Relaxed point defects in PtZn2O4 (Imma)

Each is one defect in a periodic cell, named by the atoms that it adds and removes. Nearby atoms may have rearranged, and its site needn't be the most stable one. Unless it was free, the lattice is the bulk crystal's, which may come from another functional.

Pt in place of one O atom (O47Pt13Zn24, charge +2), loosely relaxed in r2SCAN:
84
Lattice="-5.8821 0 8.6709 -5.8821 0 -8.6709 -2.941 -9.1943 -4.3355" pbc="T T T"
Pt -8.823 -9.187 -12.966
Zn -8.84 -7.705 -9.901
Pt -5.888 -9.186 -8.668
O -10.43 -7.676 -8.662
O -7.225 -7.654 -8.677
Pt -5.898 -6.122 -8.656
O -7.269 -4.592 -8.601
Pt -5.957 -3.053 -8.643
Zn -8.841 -4.582 -7.328
O -5.903 -8.948 -6.662
O -11.773 -9.089 -6.616
O -5.93 -6.188 -6.65
O -5.865 -2.959 -6.648
O -5.864 -0.121 -6.611
Zn -10.303 -7.685 -6.493
Zn -7.412 -7.592 -6.521
Zn -4.41 -1.553 -6.494
Zn -7.34 -1.528 -6.399
O -8.813 -9.088 -6.334
O -8.878 -6.222 -6.317
O -8.836 -2.947 -6.292
Zn -5.916 -4.576 -5.593
O -4.282 -4.607 -4.352
Pt -8.839 -9.191 -4.311
O -13.36 -7.659 -4.348
O -10.163 -7.663 -4.337
O -7.494 -7.668 -4.321
O -4.305 -7.671 -4.321
Pt -8.828 -6.132 -4.298
O -10.186 -4.599 -4.26
O -7.495 -4.587 -4.295
Pt -8.845 -3.065 -4.278
O -7.492 -1.55 -4.267
O -4.258 -1.546 -4.299
Pt -8.831 -0.011 -4.298
Zn -11.713 -7.8 -3.106
Zn -5.922 -7.698 -3.034
Zn -5.849 -1.517 -3.041
Zn -12.98 -5.133 -2.584
O -2.951 -6.093 -2.369
O -8.748 -6.038 -2.277
Zn -4.473 -4.788 -2.261
Zn -7.33 -4.58 -2.157
O -8.861 -3.179 -2.25
Zn -10.183 -4.653 -2.065
O -11.554 -6.154 -2.01
O -5.914 -6.054 -2.028
O -5.697 -3.2 -2.019
O -12.215 -3.112 -1.998
Pt -2.538 -3.233 -1.822
Zn -8.824 -7.681 -1.254
Zn -8.831 -1.511 -1.233
Zn -2.98 -1 -0.948
O -7.216 -7.667 0.014
O -10.438 -7.649 0.001
Pt -5.877 -6.14 0.001
O -10.476 -4.563 -0.015
O -7.198 -4.588 -0.015
O -4.517 -4.598 -0.012
Pt -5.849 -3.076 0.003
O -7.209 -1.554 0.002
O -10.459 -1.543 -0.004
O -4.552 -1.506 0.078
O -1.362 -1.469 0.139
Zn -8.813 -4.574 1.255
O -5.881 -6.254 2.009
O -5.891 -2.964 2.014
O -5.909 -0.115 2.046
Zn -10.296 -7.603 2.144
Zn -7.355 -7.673 2.17
Zn -7.363 -1.56 2.169
Zn -4.436 -1.523 2.242
O -8.834 -6.232 2.257
O -8.847 -2.963 2.291
O -8.831 -0.157 2.333
O -2.95 -0.122 2.349
O -8.853 -9.065 2.356
Zn -5.791 -4.613 3.005
O -7.469 -4.636 4.208
Pt -8.85 -6.149 4.265
O -7.487 -1.52 4.324
Pt -8.798 -3.073 4.359
O -4.305 -1.538 4.403
Zn -5.927 -1.443 5.595

Pt in place of one O atom (O47Pt13Zn24, charge -2), loosely relaxed in r2SCAN:
84
Lattice="-5.8821 0 8.6709 -5.8821 0 -8.6709 -2.941 -9.1943 -4.3355" pbc="T T T"
Zn -8.723 -7.681 -10.013
O -10.385 -7.672 -8.778
Pt -5.917 -3.086 -8.668
O -7.202 -7.679 -8.617
Pt -5.869 -6.124 -8.562
O -7.243 -4.643 -8.616
Zn -8.86 -4.612 -7.404
O -11.764 -9.096 -6.771
O -5.902 -2.961 -6.66
O -5.829 -0.142 -6.656
Zn -10.31 -7.673 -6.622
Zn -7.365 -1.529 -6.605
O -5.912 -9.093 -6.541
Zn -7.381 -7.676 -6.461
O -5.91 -6.256 -6.543
O -8.875 -9.098 -6.378
Zn -4.451 -7.674 -6.384
O -8.873 -6.262 -6.377
O -8.847 -2.979 -6.369
Zn -5.893 -4.56 -5.574
Pt -12.491 -7.753 -4.432
Pt -8.841 -3.059 -4.355
O -7.478 -1.541 -4.399
O -10.316 -7.698 -4.301
O -7.513 -7.676 -4.338
O -4.187 -7.683 -4.327
Pt -8.873 -6.145 -4.347
O -10.193 -4.582 -4.334
O -7.503 -4.571 -4.345
O -4.421 -4.438 -4.316
Pt -2.964 -3.076 -4.33
O -4.293 -1.525 -4.28
Pt -2.921 -0.037 -4.227
Zn -5.826 -7.682 -3.163
Zn -5.914 -1.558 -3.072
Zn -11.209 -7.667 -2.423
O -8.865 -6.033 -2.315
O -2.881 -6.03 -2.321
Zn -4.42 -4.641 -2.278
O -2.956 -3.2 -2.32
O -8.815 -3.131 -2.318
Zn -13.234 -4.612 -2.178
Zn -7.35 -4.596 -2.231
O -5.894 -6.039 -2.129
Zn -10.257 -4.523 -2.123
O -11.784 -3.192 -2.033
O -5.898 -3.185 -2.031
O -11.701 -5.945 -1.877
Zn -8.748 -7.667 -1.285
Zn -8.843 -1.456 -1.256
Zn -2.951 -1.593 -1.247
O -7.191 -7.674 -0.097
Pt -5.858 -6.134 -0.094
O -7.243 -4.642 -0.051
O -4.536 -4.613 -0.062
O -10.389 -7.672 0.02
Pt -5.9 -3.092 -0.024
O -1.48 -1.708 0.018
O -10.413 -1.62 -0.011
O -7.249 -1.566 0.002
O -4.577 -1.554 -0.018
Pt -11.659 -0.011 -0.025
Pt -5.93 -0.007 -0.017
O -10.41 -4.599 0.056
Zn -8.805 -4.601 1.281
Zn -7.485 -7.671 1.93
O -5.878 -6.238 1.914
O -5.878 -2.999 2.013
O -5.924 -0.105 2.014
Zn -4.413 -1.553 2.107
Zn -10.291 -1.555 2.161
Zn -7.326 -1.615 2.206
O -2.954 -0.13 2.193
O -8.841 -9.111 2.264
O -8.837 -6.248 2.26
O -8.838 -2.967 2.305
O -8.763 -0.202 2.46
Zn -5.898 -4.661 3.065
Pt -2.917 -0.018 4.233
Pt -8.693 -6.18 4.311
O -7.466 -4.553 4.318
O -4.306 -1.516 4.281
O -7.46 -1.559 4.387
Zn -5.861 -1.561 5.612

Pt in place of one O atom (O47Pt13Zn24, charge -4), loosely relaxed in r2SCAN:
84
Lattice="-5.8821 0 8.6709 -5.8821 0 -8.6709 -2.941 -9.1943 -4.3355" pbc="T T T"
Zn -8.785 -7.678 -9.867
O -7.141 -7.716 -8.723
Pt -5.895 -6.115 -8.681
O -7.712 -4.005 -8.728
Pt -5.964 -2.997 -8.66
O -10.36 -7.688 -8.6
Zn -9.018 -4.512 -7.39
O -5.85 -8.908 -6.735
O -11.751 -9.107 -6.557
Zn -7.369 -7.552 -6.603
O -5.92 -6.162 -6.639
O -5.94 -2.932 -6.626
O -5.809 -0.113 -6.561
Zn -10.295 -7.663 -6.498
O -8.753 -9.038 -6.384
O -8.875 -6.174 -6.401
Zn -7.333 -1.513 -6.404
O -8.844 -2.931 -6.254
Zn -5.954 -4.568 -5.6
O -10.223 -7.629 -4.408
O -7.472 -7.528 -4.38
Pt -8.869 -6.084 -4.367
Pt -8.759 -9.1 -4.34
O -4.283 -7.698 -4.277
O -13.311 -7.614 -4.313
Pt -2.973 -6.158 -4.331
O -4.363 -4.669 -4.333
O -10.231 -4.562 -4.312
O -7.513 -4.584 -4.296
Pt -8.845 -3.056 -4.259
Pt -3.023 -3.092 -4.271
O -4.345 -1.533 -4.336
Pt -14.638 -9.159 -4.249
O -7.444 -1.582 -4.238
Pt -8.782 -0.044 -4.246
Zn -11.697 -7.772 -3.081
Zn -5.942 -7.785 -3.083
Zn -5.799 -1.555 -2.97
O -8.841 -6.035 -2.386
Zn -12.923 -4.864 -2.421
O -2.918 -6.072 -2.301
Zn -4.599 -4.779 -2.243
O -8.818 -3.157 -2.229
O -11.598 -6.152 -2.053
O -5.94 -3.243 -2.068
O -5.965 -6.168 -2.003
Zn -10.217 -4.594 -2.041
Zn -7.408 -4.603 -1.99
O -11.688 -3.158 -2.02
Pt -2.775 -3.282 -1.754
Zn -8.796 -7.621 -1.267
Zn -8.762 -1.535 -1.163
Zn -2.834 -1.022 -1.084
O -7.702 -5.268 -0.125
Pt -5.99 -6.247 0.026
O -4.702 -4.721 0.02
O -10.545 -4.529 0.013
Pt -5.888 -3.089 -0.025
O -7.111 -1.454 -0.026
O -9.992 -8.236 0.079
O -7.236 -7.827 0.057
O -10.365 -1.526 0.054
O -1.296 -1.377 0.139
O -4.169 -0.932 0.218
Zn -8.862 -4.612 1.232
Zn -10.248 -7.558 1.946
O -5.828 -2.956 2.027
O -5.875 -0.063 1.989
O -5.946 -6.274 2.052
O -8.807 -2.973 2.131
Zn -7.323 -1.614 2.114
Zn -4.405 -1.515 2.125
Zn -7.385 -7.705 2.189
Zn -10.255 -1.616 2.191
O -8.845 -6.247 2.346
O -8.768 -0.197 2.279
O -8.824 -9.105 2.42
O -2.885 -0.117 2.437
Zn -5.916 -4.59 3.01
O -7.511 -4.633 4.28
O -7.494 -1.652 4.329
Pt -8.744 -0.058 4.299
O -4.284 -1.522 4.406
Zn -5.966 -1.491 5.616

Pt in place of one O atom (O47Pt13Zn24, charge +1, atomic moments summing to 0.9 μB), loosely relaxed in r2SCAN:
84
Lattice="-5.8821 0 8.6709 -5.8821 0 -8.6709 -2.941 -9.1943 -4.3355" pbc="T T T"
Pt -8.811 -9.189 -12.969
Zn -8.843 -7.693 -9.919
Pt -5.891 -9.192 -8.651
O -10.435 -7.669 -8.668
O -7.234 -7.655 -8.672
Pt -5.896 -6.126 -8.652
O -7.255 -4.563 -8.61
Pt -5.893 -3.053 -8.627
Zn -8.85 -4.57 -7.343
O -11.779 -9.085 -6.628
O -5.915 -8.949 -6.645
O -5.937 -6.187 -6.644
O -5.896 -2.944 -6.623
O -5.864 -0.119 -6.613
Zn -10.315 -7.674 -6.498
Zn -7.417 -7.591 -6.511
Zn -4.423 -7.618 -6.51
Zn -4.416 -1.563 -6.467
Zn -7.355 -1.517 -6.435
O -8.827 -9.078 -6.334
O -8.884 -6.215 -6.327
O -8.846 -2.936 -6.31
Zn -5.912 -4.574 -5.592
O -13.35 -7.657 -4.356
Pt -8.85 -9.182 -4.309
O -10.178 -7.651 -4.339
O -7.505 -7.652 -4.312
O -4.302 -7.678 -4.318
Pt -8.84 -6.114 -4.304
O -10.193 -4.589 -4.287
O -7.499 -4.585 -4.308
O -4.291 -4.616 -4.346
Pt -8.843 -3.058 -4.294
Pt -2.926 -3.07 -4.28
O -7.495 -1.537 -4.285
O -4.271 -1.543 -4.271
Pt -8.837 -0.007 -4.31
Zn -11.728 -7.81 -3.1
Zn -5.915 -7.683 -3.038
Zn -5.866 -1.522 -3.029
Zn -12.906 -5.126 -2.639
O -2.914 -6.093 -2.371
O -8.773 -6.011 -2.284
O -8.833 -3.162 -2.268
Zn -4.468 -4.718 -2.242
Zn -7.335 -4.583 -2.159
Zn -10.211 -4.589 -2.072
O -11.537 -6.186 -2.001
O -5.893 -6.043 -2.026
O -11.887 -3.205 -1.997
O -5.82 -3.191 -2.016
Pt -2.481 -3.334 -1.764
Zn -8.844 -7.656 -1.265
Zn -8.827 -1.512 -1.245
Zn -2.99 -1.119 -1.033
O -10.443 -7.651 0.015
O -7.232 -7.669 -0.001
Pt -5.891 -6.135 0.002
O -10.452 -4.588 0.015
O -7.213 -4.591 -0.004
O -4.549 -4.602 0.017
Pt -5.878 -3.066 0.01
O -10.425 -1.53 0.012
O -7.223 -1.533 0.006
O -4.571 -1.494 0.07
O -1.331 -1.48 0.107
Zn -8.808 -4.573 1.28
O -5.903 -6.258 2.012
O -5.885 -2.949 2.023
O -5.926 -0.102 2.05
Zn -7.377 -7.684 2.152
Zn -7.373 -1.57 2.19
Zn -4.446 -1.51 2.231
O -8.853 -9.088 2.35
O -8.847 -6.246 2.257
O -8.85 -2.953 2.276
O -8.837 -0.159 2.35
O -2.958 -0.112 2.338
Zn -5.804 -4.607 2.987
O -7.48 -4.638 4.189
Pt -8.853 -6.159 4.267
O -7.49 -1.524 4.362
O -4.305 -1.532 4.388
Zn -5.924 -1.512 5.637

Pt in place of one O atom (O47Pt13Zn24, charge -1, atomic moments summing to 0.9 μB), loosely relaxed in r2SCAN:
84
Lattice="-5.8821 0 8.6709 -5.8821 0 -8.6709 -2.941 -9.1943 -4.3355" pbc="T T T"
Zn -8.725 -7.679 -10.014
O -10.391 -7.674 -8.773
Pt -5.903 -3.089 -8.664
O -7.199 -7.676 -8.629
Pt -5.867 -6.12 -8.574
O -7.236 -4.632 -8.619
Zn -8.853 -4.615 -7.406
O -11.766 -9.103 -6.751
O -5.896 -2.961 -6.651
O -5.841 -0.144 -6.655
O -5.91 -9.089 -6.556
Zn -10.312 -7.676 -6.616
O -5.911 -6.259 -6.554
Zn -7.365 -1.538 -6.583
Zn -7.381 -7.678 -6.477
O -8.871 -9.098 -6.376
Zn -4.451 -7.675 -6.394
O -8.87 -6.262 -6.375
O -8.845 -2.977 -6.377
Zn -5.878 -4.573 -5.586
Pt -12.577 -7.713 -4.427
Pt -8.857 -6.139 -4.353
O -7.514 -4.597 -4.357
Pt -8.844 -3.067 -4.363
O -7.483 -1.553 -4.386
O -10.252 -7.682 -4.302
O -7.519 -7.679 -4.334
O -4.202 -7.679 -4.321
O -10.191 -4.597 -4.345
O -4.374 -4.493 -4.325
Pt -2.957 -3.067 -4.325
O -4.292 -1.528 -4.284
Pt -2.924 -0.038 -4.24
Zn -5.833 -7.678 -3.135
Zn -5.91 -1.554 -3.072
Zn -11.197 -7.673 -2.451
O -8.859 -6.038 -2.323
O -2.895 -6.022 -2.32
Zn -4.418 -4.628 -2.251
O -8.817 -3.157 -2.33
O -2.952 -3.196 -2.311
Zn -13.232 -4.611 -2.171
Zn -7.351 -4.602 -2.223
O -5.892 -6.031 -2.114
Zn -10.267 -4.538 -2.13
O -11.778 -3.191 -2.024
O -5.899 -3.185 -2.037
O -11.703 -5.954 -1.891
Zn -8.745 -7.673 -1.29
Zn -2.94 -1.578 -1.256
Zn -8.851 -1.497 -1.282
O -7.189 -7.675 -0.095
Pt -5.857 -6.135 -0.082
O -10.399 -7.674 0.009
O -7.232 -4.63 -0.042
O -4.543 -4.602 -0.048
Pt -5.905 -3.087 -0.027
O -1.436 -1.661 0.008
O -10.416 -1.603 -0.014
O -7.252 -1.555 -0.009
O -4.583 -1.543 -0.024
Pt -11.691 -0.009 -0.019
Pt -5.92 -0.016 -0.02
O -10.408 -4.599 0.054
Zn -8.804 -4.597 1.284
Zn -7.485 -7.673 1.924
O -5.883 -6.243 1.927
O -5.878 -2.992 2.007
O -5.92 -0.113 2.009
Zn -4.414 -1.553 2.116
Zn -10.291 -1.552 2.165
Zn -7.328 -1.613 2.208
O -2.953 -0.13 2.216
O -8.846 -9.108 2.272
O -8.844 -6.246 2.268
O -8.835 -2.968 2.315
O -8.764 -0.2 2.444
Zn -5.91 -4.65 3.055
Pt -2.916 -0.02 4.249
Pt -8.732 -6.166 4.317
O -7.474 -4.558 4.322
O -4.293 -1.525 4.292
O -7.463 -1.556 4.388
Zn -5.864 -1.56 5.617

Pt in place of one O atom (O47Pt13Zn24, charge -3, atomic moments summing to 0.9 μB), loosely relaxed in r2SCAN:
84
Lattice="-5.8821 0 8.6709 -5.8821 0 -8.6709 -2.941 -9.1943 -4.3355" pbc="T T T"
Zn -8.76 -7.677 -9.873
O -7.152 -7.711 -8.691
Pt -5.891 -6.124 -8.673
O -7.695 -4.004 -8.745
Pt -5.964 -2.987 -8.664
O -10.387 -7.691 -8.634
Zn -8.942 -4.522 -7.359
O -5.865 -8.932 -6.686
O -11.757 -9.104 -6.609
Zn -7.372 -7.565 -6.58
O -5.924 -6.174 -6.635
O -5.957 -2.931 -6.63
O -5.83 -0.11 -6.567
Zn -10.295 -7.67 -6.498
O -8.784 -9.045 -6.382
O -8.868 -6.183 -6.358
Zn -7.348 -1.502 -6.419
O -8.857 -2.918 -6.259
Zn -5.933 -4.57 -5.615
O -10.202 -7.631 -4.373
Pt -2.956 -6.155 -4.351
Pt -14.642 -9.161 -4.259
Pt -8.813 -9.14 -4.348
O -4.282 -7.686 -4.309
O -13.299 -7.622 -4.338
O -7.469 -7.607 -4.344
Pt -8.846 -6.108 -4.33
O -4.359 -4.668 -4.337
O -10.203 -4.587 -4.298
O -7.502 -4.582 -4.294
Pt -8.849 -3.052 -4.263
Pt -3.007 -3.102 -4.277
O -7.472 -1.557 -4.26
O -4.345 -1.55 -4.33
Pt -8.812 -0.025 -4.292
Zn -11.723 -7.779 -3.069
Zn -5.888 -7.702 -3.073
Zn -5.819 -1.546 -2.997
Zn -12.907 -4.898 -2.427
O -2.896 -6.082 -2.33
O -8.799 -6.047 -2.315
Zn -4.541 -4.732 -2.231
O -8.811 -3.172 -2.236
Zn -7.375 -4.612 -2.088
O -11.572 -6.164 -2.037
O -5.921 -6.103 -1.998
Zn -10.215 -4.599 -2.04
O -11.681 -3.159 -2.019
O -5.926 -3.213 -2.04
Pt -2.716 -3.27 -1.769
Zn -8.838 -7.69 -1.285
Zn -8.807 -1.532 -1.202
Zn -2.909 -1.033 -1.013
O -7.238 -7.742 0.018
Pt -5.926 -6.201 0.029
O -7.39 -4.845 -0.028
O -10.546 -4.535 0.014
Pt -5.885 -3.087 -0.006
O -7.178 -1.477 -0.031
O -10.006 -8.243 0.104
O -4.632 -4.687 0.051
O -10.368 -1.515 0.05
O -1.32 -1.372 0.134
O -4.433 -1.291 0.103
Zn -8.901 -4.617 1.22
Zn -10.263 -7.572 1.982
O -5.917 -6.279 2.046
O -5.852 -2.975 2.036
O -5.904 -0.115 1.981
O -8.833 -2.971 2.123
Zn -7.361 -1.628 2.128
Zn -7.383 -7.7 2.163
Zn -10.274 -1.613 2.194
Zn -4.436 -1.516 2.178
O -8.836 -6.241 2.302
O -8.786 -0.189 2.314
O -8.814 -9.097 2.414
O -2.937 -0.103 2.36
Zn -5.892 -4.611 3.026
O -7.491 -4.634 4.277
O -7.494 -1.643 4.329
Pt -8.768 -0.063 4.33
O -4.302 -1.521 4.39
Zn -5.981 -1.49 5.631

Pt in place of one Zn atom (O48Pt13Zn23, charge +2), loosely relaxed in r2SCAN:
84
Lattice="-5.8821 0 8.6709 -5.8821 0 -8.6709 -2.941 -9.1943 -4.3355" pbc="T T T"
Zn -8.937 -7.663 -9.979
O -10.433 -7.663 -8.653
O -7.212 -4.605 -8.66
O -7.227 -7.662 -8.548
Zn -8.826 -4.555 -7.442
O -11.772 -9.105 -6.65
O -5.896 -9.061 -6.62
O -5.896 -6.263 -6.617
O -5.882 -2.961 -6.643
O -5.876 -0.109 -6.639
Zn -10.398 -7.663 -6.457
Pt -7.354 -7.661 -6.496
Zn -7.353 -1.538 -6.503
Zn -4.41 -1.539 -6.502
O -8.811 -9.061 -6.39
O -8.812 -6.262 -6.388
O -8.824 -2.961 -6.363
Zn -5.881 -4.555 -5.565
O -7.476 -7.662 -4.449
O -4.273 -7.661 -4.352
Pt -14.695 -9.192 -4.33
O -13.355 -7.661 -4.329
O -10.181 -7.664 -4.341
Pt -8.848 -6.122 -4.339
O -10.164 -4.605 -4.341
O -7.495 -4.604 -4.347
O -4.273 -4.597 -4.337
Pt -8.83 -3.062 -4.339
O -7.492 -1.532 -4.333
O -4.272 -1.527 -4.324
Zn -5.885 -1.576 -3.105
Zn -11.775 -7.662 -3.037
Zn -5.777 -7.662 -3.028
O -8.831 -6.023 -2.343
O -2.936 -6.022 -2.303
O -8.824 -3.182 -2.317
O -2.941 -3.17 -2.308
Zn -10.294 -4.585 -2.168
Zn -7.355 -4.592 -2.169
Zn -4.412 -4.592 -2.168
Zn -1.469 -4.592 -2.166
O -11.758 -6.023 -1.992
O -5.888 -6.022 -2.03
O -11.764 -3.182 -2.018
O -5.883 -3.17 -2.027
Zn -8.816 -7.662 -1.297
Zn -8.851 -1.551 -1.284
Zn -2.939 -1.575 -1.23
O -10.408 -7.663 0.007
O -7.235 -7.663 -0.006
Pt -11.738 -6.119 0.006
Pt -5.893 -6.133 -0.004
O -10.422 -4.604 0.005
O -7.226 -4.595 -0.004
O -4.553 -4.598 0.002
Pt -11.759 -3.064 0.004
Pt -5.889 -3.065 -0.004
O -10.421 -1.535 0.005
O -7.223 -1.524 -0.005
O -4.552 -1.527 -0.011
O -1.331 -1.532 -0.002
Pt -5.904 -0.01 -0.007
Zn -8.796 -4.579 1.284
O -5.889 -6.22 2.021
O -5.883 -2.949 2.018
O -5.89 -0.107 1.992
Zn -10.191 -7.662 2.123
Zn -7.353 -7.662 2.168
Zn -7.353 -1.545 2.168
Zn -4.413 -1.538 2.167
O -8.817 -9.105 2.315
O -8.816 -6.22 2.315
O -8.823 -2.949 2.318
O -8.816 -0.107 2.343
O -2.947 -0.109 2.305
Zn -5.91 -4.579 3.052
Pt -8.813 -6.129 4.341
O -7.479 -4.595 4.34
Pt -8.817 -3.066 4.34
O -7.481 -1.526 4.341
O -4.286 -1.534 4.331
Pt -8.799 -0.013 4.338
Pt -2.952 0.001 4.331
Zn -5.855 -1.552 5.62

Pt in place of one Zn atom (O48Pt13Zn23, charge +1, atomic moments summing to 0.9 μB), loosely relaxed in r2SCAN:
84
Lattice="-5.8821 0 8.6709 -5.8821 0 -8.6709 -2.941 -9.1943 -4.3355" pbc="T T T"
Zn -8.883 -7.663 -9.999
O -7.196 -7.662 -8.839
O -7.227 -4.61 -8.685
Pt -5.897 -3.068 -8.68
O -10.407 -7.662 -8.65
Zn -8.804 -4.583 -7.405
O -5.898 -9.069 -6.689
O -5.898 -6.256 -6.688
O -5.896 -2.968 -6.657
O -5.895 -0.117 -6.672
O -11.759 -9.094 -6.624
Pt -7.353 -7.663 -6.499
Zn -7.353 -1.54 -6.503
Zn -10.362 -7.662 -6.436
O -8.809 -9.069 -6.319
O -8.808 -6.256 -6.318
O -8.81 -2.968 -6.349
Zn -5.9 -4.583 -5.601
O -4.301 -7.662 -4.356
Pt -2.958 -6.128 -4.355
O -4.296 -4.597 -4.359
O -13.384 -7.662 -4.345
O -10.174 -7.662 -4.289
Pt -8.835 -6.12 -4.281
O -10.162 -4.589 -4.345
O -7.475 -4.609 -4.32
Pt -8.81 -3.074 -4.326
Pt -2.956 -3.059 -4.345
O -7.47 -1.535 -4.311
O -4.288 -1.52 -4.35
Pt -8.806 -0.002 -4.315
O -7.513 -7.661 -4.163
Zn -11.807 -7.662 -3.052
Zn -5.865 -1.548 -3.07
Zn -5.824 -7.662 -3.006
O -8.828 -6 -2.276
O -2.955 -6.013 -2.336
O -8.815 -3.177 -2.304
O -2.955 -3.162 -2.321
Zn -10.294 -4.574 -2.167
Zn -4.412 -4.59 -2.167
Zn -1.484 -4.588 -2.19
O -11.761 -6 -2.059
Zn -7.34 -4.587 -2.145
O -5.87 -6.013 -1.998
O -11.773 -3.178 -2.031
O -5.869 -3.163 -2.013
Zn -8.781 -7.662 -1.282
Zn -8.84 -1.548 -1.268
Zn -2.96 -1.547 -1.265
Pt -11.752 -6.129 -0.055
O -10.411 -7.664 -0.044
O -7.203 -7.662 0.011
Pt -5.866 -6.126 0.021
O -10.431 -4.589 0.011
O -7.205 -4.594 0.016
O -4.527 -4.596 0.024
Pt -5.869 -3.061 0.01
O -10.443 -1.536 -0.015
O -7.218 -1.541 -0.01
O -4.536 -1.522 0.016
O -1.356 -1.532 -0.024
Pt -0.017 -0.001 -0.02
Pt -5.891 -0.007 0.052
Zn -8.808 -4.582 1.269
O -5.876 -6.23 2.046
O -5.874 -2.952 2.031
Zn -10.226 -7.663 2.102
Zn -10.307 -1.543 2.146
O -5.886 -0.131 2.059
Zn -7.353 -7.662 2.168
Zn -7.353 -1.556 2.168
Zn -4.398 -1.543 2.191
O -8.83 -9.095 2.29
O -8.83 -6.23 2.29
O -8.832 -2.953 2.305
O -8.819 -0.131 2.276
O -2.928 -0.117 2.337
Zn -5.9 -4.582 3.067
O -7.503 -4.594 4.32
O -7.488 -1.541 4.347
Pt -8.813 -0.004 4.278
O -4.261 -1.537 4.351
Zn -5.866 -1.549 5.604
